Relaxed structures from a DFT study of an N vacancy near the interface of Al2O3 on Al0.25Ga0.75N(0001)

They can include metastable forms and reference structures, such as a clean host or a free molecule. Learned potentials proposed many of the starting structures, and made any amorphous part.

A periodic cell (Al71Ga56H4N74O79, charge +2, net moment 1 μB), relaxed in HSE06:
284
Lattice="11.4785 0 0 -0.4415 11.47 0 -0.3357 -0.4538 23.5157" pbc="T T T"
N 3.489 0.886 0.026
N 5.578 3.179 0.053
N 2.529 3.999 0.127
N 10.945 4.796 0.112
N 7.839 5.495 0.076
N 0.799 10.089 0.066
N 0.356 1.683 0.215
N 8.721 2.399 0.156
N 4.71 6.291 0.206
N 6.919 8.593 0.19
N 6.536 0.162 0.319
N 1.732 7.083 0.282
N 10.037 7.844 0.332
N 3.945 9.328 0.251
N 9.113 10.921 0.33
Al 5.18 1.458 0.71
Ga 2.185 2.179 0.709
Ga 10.469 3.012 0.734
Ga 7.348 3.72 0.677
Ga 2.564 10.616 0.74
Ga 4.325 4.467 0.75
Ga 1.213 5.259 0.784
Ga 9.566 6.001 0.798
Ga 6.537 6.765 0.771
Al 3.485 7.573 0.837
Ga 0.35 8.351 0.844
Ga 10.952 11.332 0.792
Al 8.282 0.719 0.874
Ga 8.662 9.093 0.891
Al 5.663 9.835 0.852
N 5.178 1.393 2.667
N 2.151 2.17 2.728
N 10.506 2.974 2.704
N 7.396 3.727 2.692
N 4.319 4.495 2.725
N 6.521 6.8 2.736
N 3.394 7.558 2.733
N 5.655 9.89 2.747
N 2.547 10.658 2.714
N 10.942 11.365 2.749
N 8.241 0.682 2.762
N 1.23 5.307 2.754
N 9.609 6.013 2.764
N 0.388 8.308 2.795
N 8.721 9.089 2.817
Al 6.505 0.178 3.323
Al 3.462 0.909 3.276
Ga 0.335 1.69 3.297
Ga 8.726 2.476 3.341
Ga 5.641 3.194 3.298
Ga 2.553 4.005 3.286
Ga 7.829 5.504 3.344
Ga 4.755 6.29 3.334
Ga 3.868 9.36 3.33
Ga 10.941 4.75 3.366
Al 1.677 7.049 3.361
Ga 10.063 7.805 3.368
Ga 6.949 8.578 3.39
Ga 0.805 10.111 3.381
Ga 9.155 10.884 3.378
N 6.522 0.177 5.236
N 3.426 0.876 5.231
N 0.308 1.716 5.316
N 8.786 2.474 5.316
N 5.644 3.213 5.273
N 2.551 3.992 5.295
N 10.927 4.701 5.342
N 7.811 5.544 5.309
N 4.795 6.316 5.305
N 1.662 7.033 5.272
N 10.033 7.835 5.33
N 3.837 9.384 5.295
N 0.822 10.128 5.341
N 9.174 10.839 5.346
N 6.986 8.564 5.35
Ga 2.113 2.185 5.601
Ga 11.384 -0.098 5.947
Ga 8.286 0.678 5.909
Ga 5.195 1.433 5.875
Al 10.499 2.963 5.936
Ga 7.418 3.738 5.9
Ga 4.341 4.516 5.864
Ga 1.208 5.262 5.928
Ga 9.6 6.027 5.911
Al 6.534 6.809 5.893
Ga 3.428 7.579 5.897
Ga 0.34 8.324 5.921
Al 8.731 9.08 5.914
Ga 5.632 9.864 5.897
Al 2.547 10.614 5.902
N 5.152 1.458 7.837
N 4.288 4.51 7.814
N 6.541 6.813 7.787
N 8.748 9.089 7.817
N 2.554 10.606 7.816
N -0.064 -0.062 7.918
N 8.282 0.707 7.88
N 10.494 2.904 7.863
N 7.426 3.708 7.861
N 1.241 5.223 7.916
N 9.62 6.006 7.86
N 3.427 7.619 7.859
N 0.34 8.321 7.878
N 5.579 9.88 7.853
Ga 5.632 3.245 8.445
Ga 4.783 6.333 8.414
Ga 6.958 8.62 8.436
Ga 6.512 0.18 8.503
Al 8.707 2.458 8.46
Al 2.641 4.2 8.548
Ga 10.894 4.727 8.526
Ga 7.841 5.53 8.469
Ga 1.671 7.086 8.511
Ga 10.051 7.788 8.508
Al 3.865 9.36 8.465
Ga 9.156 10.851 8.501
Ga 3.516 0.805 8.563
Ga 0.797 10.083 8.553
Al 0.059 1.603 8.67
N 8.772 2.472 10.339
N 4.764 6.28 10.329
N 5.597 3.275 10.37
N 2.644 3.986 10.388
N 7.804 5.541 10.414
N 6.93 8.706 10.366
N 3.845 9.42 10.355
N 9.208 10.883 10.443
N 6.446 0.213 10.456
N 3.351 0.902 10.472
N 0.28 1.684 10.522
N 10.867 4.702 10.484
N 1.69 7.032 10.473
N 10.056 7.761 10.451
N 0.841 10.042 10.505
Ga 7.4 3.726 10.928
Ga 1.209 5.221 10.918
Al 4.401 4.571 11.011
Ga 6.502 6.875 10.97
Ga 3.493 7.601 10.981
Ga 8.736 9.102 11.016
Al 5.586 9.911 10.997
Ga 8.272 0.689 11.066
Ga 5.131 1.527 11.052
Ga 2.07 2.238 11.088
Al 10.428 2.956 11.086
Al 2.541 10.585 11.126
Ga 9.523 6.023 11.191
Ga 0.328 8.248 11.166
Ga -0.52 11.249 11.227
H 8.309 0.693 12.602
O 7.321 3.352 12.742
O 1.174 4.997 12.726
O 6.609 7.366 12.722
O 5.32 9.923 12.729
O 4.715 2.03 12.837
O 4.743 4.767 12.759
O 3.888 7.488 12.769
O 9.08 8.951 12.825
O 10.387 2.986 12.885
O 2.585 10.787 12.899
O 1.866 2.44 12.979
O 9.001 6.107 13.012
O 0.243 7.861 13.048
O -0.242 10.713 13.002
Al 5.685 3.376 13.647
Al 8.164 7.646 13.575
Al 0.484 3.595 13.697
Al 5.334 8.311 13.709
Al 8.726 2.848 13.781
Al 4.007 6.054 13.805
Al 0.849 6.373 13.812
Al 4.153 10.749 13.851
Al 3.306 2.162 13.998
Al 10.576 9.171 13.983
Al 1.137 11.141 14.211
O 8.695 1.263 14.616
O -0.357 5.315 14.577
O 2.429 6.17 14.65
O 5.55 0.417 14.814
O 4.163 3.515 14.848
Al 9.34 5.7 14.811
O 6.98 8.569 14.756
O 5.121 6.794 14.91
O 4.251 9.316 14.872
O 3.109 0.665 14.977
O 9.623 7.598 14.982
O 0.448 0.791 15.077
O 6.722 2.908 15.074
O 9.03 3.954 15.064
O 0.742 9.627 15.123
O 9.482 10.192 15.124
Al 10.173 0.444 15.273
Al 7.057 1.075 15.445
O 0.868 3.345 15.409
O 7.531 5.857 15.525
Al 8.013 9.547 15.855
Al 6.524 7.243 16.017
Al 7.507 4.144 16.192
Al -0.106 4.743 16.338
Al 4.53 0.754 16.365
Al 2.373 6.356 16.423
O 7.276 11.013 16.417
Al 0.556 1.931 16.57
Al 4.35 3.856 16.596
Al 4.041 9.034 16.565
O 2.529 8.104 16.732
O 10.313 1.3 16.781
O 9.76 5.687 16.806
O 0.739 6.175 16.815
Al 0.992 9.094 16.779
Al 9.658 7.466 16.921
O 6.162 1.342 17.037
O 7.998 8.165 16.975
O 3.815 2.258 17.13
O 5.931 4.417 17.224
O 5.318 7.947 17.226
O 3.263 5.108 17.291
O 10.806 8.78 17.307
O 3.96 10.665 17.303
O -0.192 3.422 17.561
O 8.495 3.712 17.674
Al 7.166 0.293 17.942
O 1.518 1.332 18.009
Al 9.612 2.392 17.962
O 1.563 9.801 18.363
Al 9.082 5.246 18.568
O 8.491 1.11 18.655
Al 3.253 2.229 18.807
O 9.727 7.094 18.856
Al 5.066 7.585 18.949
Al 5.885 4.548 19.048
Al 10.286 9.228 18.976
Al 1.524 -0.087 19.106
O 5.903 10.709 19.094
O 2.106 3.591 19.229
Al 2.923 5.221 19.25
O 8.686 10.02 19.226
Al 4.086 10.57 19.221
O -0.631 10.934 19.186
Al 0.279 3.361 19.346
O 4.644 5.921 19.305
O 1.674 6.561 19.344
O 3.74 8.732 19.269
O 3.396 0.524 19.479
O 10.554 2.067 19.485
O 4.781 3.194 19.524
O 10.64 4.837 19.518
Al 1.94 8.365 19.526
Al 9.846 0.398 19.572
O 7.521 5.12 19.577
Al -0.189 6.575 19.702
Al 7.107 9.607 19.731
O 6.49 8.017 19.813
O 0.11 8.43 19.958
O 1.582 -0.35 21.025
O 6.702 1.994 21.23
O 0.541 3.521 21.23
O 3.035 5.044 21.18
O 3.979 10.529 21.197
O 9.286 0.529 21.298
O 2.04 8.58 21.347
O 3.405 2.202 21.439
Al 5.217 2.854 21.398
O 5.784 4.674 21.427
Al 3.18 0.374 21.539
O 8.921 3.764 21.481
Al 7.58 5.043 21.507
O 10.809 6.29 21.465
O 7.228 9.674 21.503
O 8.01 6.838 21.613
O 4.818 7.555 21.603
O 10.018 9.195 21.634
Al 0.468 9.513 21.623
Al 2.236 3.554 21.744
Al 10.581 4.465 21.695
Al 8.321 2.036 21.768
Al 4.463 5.811 21.847
Al 6.618 7.99 21.752
Al 3.664 8.917 21.893
Al 9.619 7.459 22.016
Al 8.741 10.393 22.021
H 0.017 1.209 22.71
H 6.233 -0.316 22.81
H 1.366 6.658 22.778

A periodic cell (Al71Ga56H4N74O79, charge +1), relaxed in HSE06:
284
Lattice="11.4785 0 0 -0.4415 11.47 0 -0.3357 -0.4538 23.5157" pbc="T T T"
N 3.489 0.886 0.021
N 5.575 3.18 0.054
N 2.528 3.999 0.124
N 10.948 4.793 0.122
N 7.84 5.495 0.076
N 0.799 10.091 0.07
N 0.356 1.683 0.212
N 8.723 2.399 0.161
N 4.708 6.29 0.211
N 6.918 8.594 0.19
N 6.534 0.164 0.323
N 1.731 7.08 0.288
N 10.037 7.843 0.332
N 3.943 9.329 0.255
N 9.114 10.923 0.333
Al 5.174 1.459 0.723
Ga 2.183 2.179 0.719
Ga 7.347 3.719 0.685
Ga 10.475 3.006 0.753
Ga 4.319 4.465 0.766
Ga 1.219 5.253 0.804
Ga 9.568 6 0.806
Ga 6.537 6.765 0.777
Al 3.484 7.574 0.846
Ga 2.564 10.622 0.754
Ga 10.954 11.339 0.808
Al 8.281 0.719 0.882
Ga 0.352 8.352 0.851
Ga 8.663 9.094 0.897
Al 5.661 9.836 0.858
N 5.17 1.394 2.675
N 2.152 2.169 2.709
N 10.516 2.967 2.717
N 7.398 3.726 2.693
N 4.311 4.491 2.735
N 6.519 6.799 2.738
N 3.394 7.561 2.737
N 5.655 9.891 2.749
N 2.547 10.667 2.722
N 8.239 0.683 2.764
N 1.238 5.298 2.767
N 9.61 6.012 2.767
N 0.389 8.306 2.797
N 8.721 9.091 2.818
N 10.946 11.373 2.76
Al 6.5 0.182 3.332
Al 3.444 0.926 3.317
Ga 0.365 1.697 3.347
Ga 5.639 3.194 3.309
Ga 2.548 3.975 3.334
Ga 4.75 6.287 3.344
Ga 3.865 9.365 3.339
Ga 8.732 2.475 3.35
Ga 10.944 4.747 3.377
Ga 7.828 5.504 3.351
Al 1.679 7.044 3.37
Ga 10.064 7.805 3.376
Ga 6.949 8.579 3.398
Ga 0.805 10.113 3.391
Ga 9.158 10.889 3.387
N 6.521 0.179 5.238
N 3.413 0.889 5.249
N 0.329 1.72 5.34
N 8.789 2.474 5.318
N 5.647 3.215 5.276
N 2.547 3.969 5.318
N 10.926 4.703 5.345
N 7.81 5.545 5.311
N 4.793 6.317 5.309
N 1.663 7.03 5.276
N 10.032 7.836 5.333
N 3.836 9.387 5.297
N 0.821 10.124 5.343
N 9.172 10.84 5.348
N 6.985 8.565 5.353
Ga 8.283 0.679 5.918
Ga 5.185 1.433 5.887
Ga 2.122 2.178 5.897
Al 10.506 2.959 5.942
Ga 7.419 3.736 5.906
Ga 4.334 4.513 5.874
Ga 1.216 5.254 5.937
Ga 9.601 6.027 5.915
Al 6.531 6.809 5.901
Ga 3.427 7.583 5.906
Ga 0.342 8.323 5.927
Al 8.731 9.083 5.922
Ga 5.629 9.868 5.904
Al 2.546 10.624 5.913
Ga 11.386 -0.092 5.954
N 5.139 1.461 7.841
N 4.283 4.51 7.821
N 6.535 6.813 7.792
N 8.747 9.094 7.822
N 2.55 10.628 7.817
N -0.069 -0.063 7.919
N 8.273 0.708 7.883
N 10.505 2.902 7.863
N 7.436 3.706 7.863
N 1.249 5.211 7.921
N 9.619 6.008 7.861
N 3.427 7.632 7.863
N 0.343 8.313 7.88
N 5.577 9.883 7.854
Ga 5.632 3.242 8.434
Ga 4.767 6.326 8.412
Ga 6.954 8.623 8.434
Ga 6.483 0.195 8.497
Ga 3.359 0.959 8.467
Al 8.726 2.451 8.459
Al 2.616 4.071 8.497
Ga 10.899 4.724 8.516
Ga 7.839 5.529 8.466
Ga 1.678 7.067 8.506
Ga 10.052 7.792 8.505
Al 3.852 9.393 8.462
Ga 0.805 10.086 8.539
Ga 9.163 10.869 8.501
Al 0.184 1.632 8.609
N 8.771 2.474 10.338
N 4.762 6.284 10.329
N 3.34 0.913 10.44
N 5.597 3.278 10.365
N 2.643 3.979 10.373
N 7.805 5.542 10.413
N 10.056 7.763 10.45
N 6.93 8.706 10.367
N 3.845 9.425 10.355
N 9.205 10.886 10.445
N 6.444 0.215 10.454
N 0.288 1.685 10.499
N 10.869 4.702 10.477
N 1.691 7.031 10.472
N 0.841 10.044 10.497
Ga 7.398 3.723 10.918
Ga 1.221 5.211 10.895
Ga 5.109 1.523 11.013
Al 4.39 4.569 10.989
Ga 6.5 6.874 10.961
Ga 3.492 7.608 10.971
Ga 8.737 9.106 11.007
Al 5.585 9.915 10.986
Ga 8.266 0.692 11.057
Ga 2.073 2.235 11.078
Al 10.437 2.947 11.06
Al 2.543 10.609 11.096
Ga -0.074 -0.208 11.201
Ga 9.528 6.019 11.179
Ga 0.333 8.253 11.151
H 8.305 0.709 12.595
O 7.324 3.36 12.74
O 4.733 4.762 12.748
O 1.168 4.995 12.714
O 6.606 7.358 12.719
O 5.328 9.917 12.723
O 4.718 2.024 12.825
O 3.885 7.488 12.765
O 9.076 8.954 12.821
O 10.393 2.982 12.87
O 2.589 10.801 12.885
O 1.865 2.437 12.979
O 9.003 6.109 13.006
O 0.241 7.867 13.043
O -0.242 10.72 12.991
Al 5.683 3.373 13.628
Al 8.163 7.645 13.563
Al 0.492 3.586 13.68
Al 5.331 8.306 13.696
Al 8.736 2.847 13.76
Al 4.003 6.051 13.792
Al 0.845 6.372 13.791
Al 4.158 10.746 13.831
Al 3.313 2.158 13.981
Al 10.577 9.18 13.962
Al 1.138 11.147 14.193
O 8.695 1.27 14.615
O -0.359 5.327 14.576
O 2.422 6.169 14.641
O 5.547 0.411 14.808
O 4.159 3.512 14.841
Al 9.338 5.701 14.8
O 6.976 8.565 14.751
O 5.114 6.789 14.906
O 4.248 9.316 14.862
O 3.105 0.672 14.978
O 9.614 7.598 14.981
O 0.446 0.793 15.068
O 6.709 2.908 15.07
O 9.026 3.953 15.051
O 0.746 9.636 15.117
O 9.483 10.193 15.117
Al 10.173 0.445 15.263
Al 7.053 1.078 15.434
O 0.857 3.346 15.402
O 7.528 5.854 15.526
Al 8.014 9.543 15.843
Al 6.519 7.241 16.007
Al 7.504 4.139 16.181
Al -0.109 4.74 16.329
Al 4.525 0.752 16.354
Al 2.369 6.352 16.414
O 7.275 11.01 16.406
Al 0.555 1.929 16.561
Al 4.352 3.853 16.587
Al 4.037 9.033 16.553
O 2.525 8.102 16.724
O 10.314 1.293 16.777
O 9.757 5.686 16.804
O 0.743 6.16 16.829
Al 0.992 9.099 16.771
Al 9.654 7.467 16.912
O 6.16 1.336 17.03
O 7.995 8.168 16.972
O 3.818 2.258 17.13
O 5.932 4.412 17.223
O 5.316 7.948 17.219
O 3.267 5.108 17.283
O 10.807 8.777 17.301
O 3.957 10.662 17.297
O -0.196 3.416 17.555
O 8.495 3.707 17.665
Al 7.167 0.286 17.931
O 1.515 1.328 18.002
Al 9.613 2.388 17.954
O 1.562 9.8 18.36
O 8.491 1.104 18.648
Al 9.082 5.244 18.559
Al 3.258 2.231 18.808
O 9.725 7.099 18.852
Al 5.064 7.585 18.943
Al 5.886 4.546 19.045
Al 10.284 9.222 18.972
Al 1.523 -0.087 19.102
O 5.902 10.707 19.089
O 2.105 3.591 19.22
Al 2.924 5.221 19.245
O 8.685 10.017 19.222
Al 4.084 10.568 19.215
O -0.633 10.931 19.184
Al 0.277 3.364 19.34
O 4.646 5.92 19.296
O 1.676 6.561 19.348
O 3.737 8.731 19.264
O 3.395 0.523 19.473
O 10.553 2.066 19.482
O 4.784 3.194 19.527
O 10.641 4.84 19.503
Al 1.938 8.365 19.526
Al 9.844 0.396 19.57
O 7.524 5.116 19.575
Al -0.191 6.572 19.698
Al 7.107 9.607 19.731
O 6.485 8.018 19.812
O 0.109 8.427 19.956
O 1.582 -0.35 21.021
O 6.706 2.002 21.233
O 0.542 3.526 21.224
O 3.039 5.041 21.176
O 3.978 10.527 21.192
O 9.284 0.528 21.296
O 2.039 8.582 21.346
O 3.403 2.201 21.433
Al 5.218 2.856 21.409
O 5.784 4.678 21.428
Al 3.18 0.373 21.545
O 8.926 3.766 21.483
Al 7.581 5.042 21.51
O 10.805 6.285 21.461
O 7.231 9.673 21.502
O 8.008 6.84 21.61
O 4.815 7.554 21.604
O 10.019 9.195 21.633
Al 0.468 9.516 21.63
Al 2.236 3.555 21.749
Al 10.585 4.463 21.713
Al 8.324 2.038 21.777
Al 6.616 7.99 21.755
Al 4.462 5.81 21.856
Al 3.662 8.918 21.9
Al 9.619 7.457 22.018
Al 8.742 10.393 22.026
H 0.012 1.207 22.708
H 6.228 -0.311 22.814
H 1.364 6.649 22.785

A periodic cell (Al71Ga56H4N74O79, net moment 1 μB), relaxed in HSE06:
284
Lattice="11.4785 0 0 -0.4415 11.47 0 -0.3357 -0.4538 23.5157" pbc="T T T"
N 3.491 0.896 0.013
N 5.579 3.186 0.038
N 2.53 4.012 0.114
N 10.945 4.802 0.112
N 7.841 5.503 0.073
N 0.799 10.104 0.067
N 0.355 1.693 0.201
N 8.724 2.406 0.159
N 4.711 6.305 0.2
N 6.919 8.605 0.191
N 6.535 0.174 0.324
N 1.734 7.098 0.275
N 10.038 7.854 0.33
N 3.946 9.342 0.255
N 9.114 10.933 0.335
Al 5.172 1.468 0.728
Ga 2.182 2.19 0.715
Ga 7.349 3.727 0.691
Ga 10.477 3.015 0.756
Ga 4.326 4.477 0.754
Ga 1.217 5.271 0.788
Ga 9.57 6.009 0.809
Ga 6.538 6.775 0.78
Al 3.485 7.586 0.845
Ga 2.564 10.637 0.761
Ga 10.955 11.353 0.814
Al 8.281 0.729 0.891
Ga 0.353 8.366 0.853
Ga 8.665 9.104 0.903
Al 5.663 9.848 0.866
N 5.166 1.406 2.672
N 2.154 2.189 2.687
N 10.518 2.978 2.712
N 7.401 3.733 2.693
N 4.33 4.507 2.708
N 1.228 5.325 2.737
N 6.524 6.812 2.736
N 3.395 7.575 2.732
N 2.546 10.685 2.721
N 8.237 0.694 2.771
N 9.608 6.023 2.765
N 0.387 8.323 2.793
N 8.723 9.103 2.821
N 5.655 9.905 2.753
N 10.947 11.388 2.758
Al 6.494 0.198 3.347
Al 3.435 0.951 3.336
Ga 5.638 3.202 3.317
Ga 2.554 4.006 3.296
Ga 4.752 6.299 3.344
Ga 3.861 9.383 3.348
Ga 0.378 1.714 3.363
Ga 8.74 2.485 3.363
Ga 10.948 4.756 3.377
Ga 7.828 5.512 3.357
Al 1.677 7.06 3.368
Ga 10.065 7.816 3.383
Ga 6.949 8.592 3.406
Ga 0.805 10.129 3.399
Ga 9.162 10.903 3.399
N 2.565 4.055 5.222
N 6.509 0.196 5.252
N 3.39 0.92 5.251
N 0.343 1.737 5.328
N 8.797 2.482 5.329
N 5.647 3.22 5.279
N 10.928 4.709 5.341
N 7.81 5.549 5.313
N 4.801 6.34 5.302
N 1.659 7.057 5.268
N 10.031 7.842 5.335
N 3.831 9.406 5.299
N 0.818 10.137 5.344
N 6.985 8.576 5.358
N 9.173 10.851 5.353
Ga 8.278 0.687 5.929
Ga 5.148 1.441 5.915
Ga 7.418 3.735 5.916
Ga 4.33 4.529 5.863
Ga 1.225 5.269 5.922
Ga 9.604 6.027 5.918
Al 6.533 6.817 5.906
Ga 3.425 7.598 5.907
Ga 0.342 8.339 5.935
Al 8.733 9.093 5.929
Ga 5.624 9.88 5.913
Al 2.54 10.655 5.925
Ga -0.083 -0.064 5.961
Ga 2.136 2.295 5.976
Al 10.529 2.955 5.958
N 4.285 4.504 7.81
N 6.533 6.806 7.795
N 8.743 9.087 7.827
N 2.546 10.603 7.825
N -0.078 -0.079 7.923
N 8.259 0.703 7.891
N 5.076 1.446 7.872
N 10.547 2.867 7.884
N 7.44 3.688 7.871
N 1.248 5.215 7.907
N 9.618 5.993 7.863
N 3.428 7.624 7.863
N 0.34 8.303 7.886
N 5.573 9.877 7.863
Ga 5.617 3.221 8.434
Al 2.588 3.975 8.402
Ga 4.758 6.306 8.406
Ga 6.95 8.618 8.436
Ga 6.454 0.2 8.504
Al 8.753 2.436 8.464
Ga 10.91 4.703 8.505
Ga 7.836 5.515 8.464
Ga 1.679 7.049 8.5
Ga 10.051 7.78 8.502
Al 3.844 9.385 8.468
Ga 0.802 10.079 8.543
Ga 9.165 10.87 8.5
Ga 3.24 0.947 8.551
Al 0.313 1.601 8.636
N 8.769 2.463 10.346
N 2.636 3.941 10.329
N 4.76 6.264 10.326
N 5.597 3.257 10.371
N 7.804 5.528 10.414
N 6.927 8.688 10.372
N 3.844 9.401 10.367
N 9.204 10.869 10.449
N 6.454 0.198 10.464
N 3.371 0.867 10.54
N 10.869 4.686 10.475
N 1.69 7.01 10.473
N 10.054 7.747 10.45
N 0.842 10.027 10.512
N 0.272 1.657 10.556
Ga 7.395 3.709 10.914
Ga 1.232 5.178 10.871
Ga 5.12 1.502 11.037
Al 4.372 4.543 10.965
Ga 6.495 6.855 10.956
Ga 3.49 7.584 10.967
Ga 8.736 9.092 11
Al 5.584 9.9 10.986
Ga 8.273 0.678 11.055
Ga 2.076 2.202 11.07
Al 10.438 2.93 11.063
Ga 0.334 8.235 11.143
Al 2.546 10.578 11.133
Ga -0.077 -0.217 11.21
Ga 9.531 6.001 11.17
H 8.312 0.71 12.595
O 7.332 3.368 12.748
O 4.718 4.746 12.734
O 1.167 4.983 12.705
O 6.6 7.336 12.721
O 5.327 9.896 12.728
O 3.878 7.468 12.769
O 9.069 8.945 12.821
O 4.743 2.018 12.858
O 10.395 2.984 12.882
O 2.581 10.754 12.931
O 1.879 2.436 12.991
O 9.005 6.102 13.007
O 0.237 7.86 13.044
O -0.248 10.706 13.006
Al 5.689 3.38 13.626
Al 8.157 7.634 13.556
Al 0.509 3.566 13.669
Al 5.323 8.281 13.692
Al 8.746 2.848 13.758
Al 3.995 6.026 13.791
Al 0.844 6.361 13.776
Al 4.165 10.722 13.84
Al 3.325 2.162 13.987
Al 10.573 9.172 13.955
Al 1.14 11.134 14.2
O 8.694 1.271 14.622
O -0.357 5.34 14.586
O 2.413 6.16 14.644
O 5.55 0.388 14.818
O 4.157 3.532 14.848
Al 9.34 5.699 14.796
O 6.971 8.551 14.75
O 5.108 6.764 14.908
O 4.253 9.293 14.871
O 3.106 0.686 14.997
O 9.607 7.595 14.986
O 0.447 0.787 15.07
O 6.702 2.906 15.079
O 9.028 3.951 15.057
O 0.747 9.631 15.13
O 9.479 10.186 15.118
Al 10.172 0.439 15.261
Al 7.05 1.076 15.433
O 0.848 3.345 15.401
O 7.528 5.848 15.529
Al 8.009 9.534 15.838
Al 6.513 7.23 16.004
Al 7.506 4.136 16.184
Al -0.112 4.736 16.326
Al 4.519 0.75 16.355
Al 2.363 6.344 16.415
O 7.275 11.003 16.406
Al 0.554 1.925 16.557
Al 4.358 3.858 16.591
Al 4.034 9.024 16.561
O 2.52 8.094 16.733
O 10.313 1.286 16.777
O 9.755 5.687 16.813
Al 0.991 9.096 16.778
O 0.747 6.139 16.859
Al 9.648 7.467 16.91
O 6.159 1.331 17.032
O 7.99 8.165 16.975
O 3.824 2.263 17.138
O 5.936 4.415 17.232
O 5.314 7.939 17.221
O 3.274 5.112 17.29
O 10.807 8.772 17.306
O 3.956 10.657 17.299
O -0.201 3.411 17.554
O 8.495 3.704 17.67
Al 7.169 0.282 17.927
O 1.511 1.327 18
Al 9.615 2.385 17.951
O 1.563 9.802 18.363
O 8.492 1.102 18.645
Al 9.083 5.244 18.56
Al 3.27 2.237 18.817
O 9.724 7.105 18.858
Al 5.067 7.587 18.946
Al 10.282 9.216 18.976
Al 1.523 -0.084 19.1
Al 5.89 4.549 19.054
O 5.903 10.707 19.088
O 2.107 3.593 19.218
Al 2.925 5.224 19.243
O 8.684 10.018 19.219
Al 4.084 10.57 19.214
O -0.633 10.927 19.185
Al 0.277 3.364 19.337
O 4.648 5.924 19.303
O 3.739 8.733 19.261
O 1.68 6.565 19.356
O 3.398 0.526 19.469
O 10.554 2.064 19.482
O 4.788 3.198 19.532
O 10.643 4.841 19.501
Al 1.94 8.368 19.529
Al 9.845 0.395 19.568
O 7.528 5.122 19.576
Al -0.189 6.574 19.695
Al 7.108 9.61 19.731
O 6.489 8.021 19.813
O 0.112 8.429 19.958
O 1.583 -0.343 21.017
O 6.71 2.005 21.225
O 0.542 3.53 21.218
O 3.042 5.045 21.171
O 3.979 10.533 21.188
O 9.284 0.531 21.293
O 2.043 8.592 21.347
O 3.402 2.206 21.424
Al 5.223 2.859 21.421
O 5.787 4.685 21.423
Al 3.18 0.379 21.547
O 8.925 3.769 21.478
Al 7.584 5.05 21.516
O 10.803 6.29 21.457
O 7.232 9.68 21.501
O 8.009 6.848 21.61
O 4.816 7.566 21.599
O 10.018 9.202 21.629
Al 0.47 9.525 21.632
Al 2.237 3.561 21.745
Al 10.584 4.467 21.709
Al 8.324 2.042 21.779
Al 4.464 5.82 21.849
Al 6.617 7.999 21.761
Al 3.664 8.929 21.905
Al 9.62 7.464 22.018
Al 8.742 10.4 22.031
H 0.007 1.215 22.698
H 6.232 -0.3 22.816
H 1.37 6.677 22.772
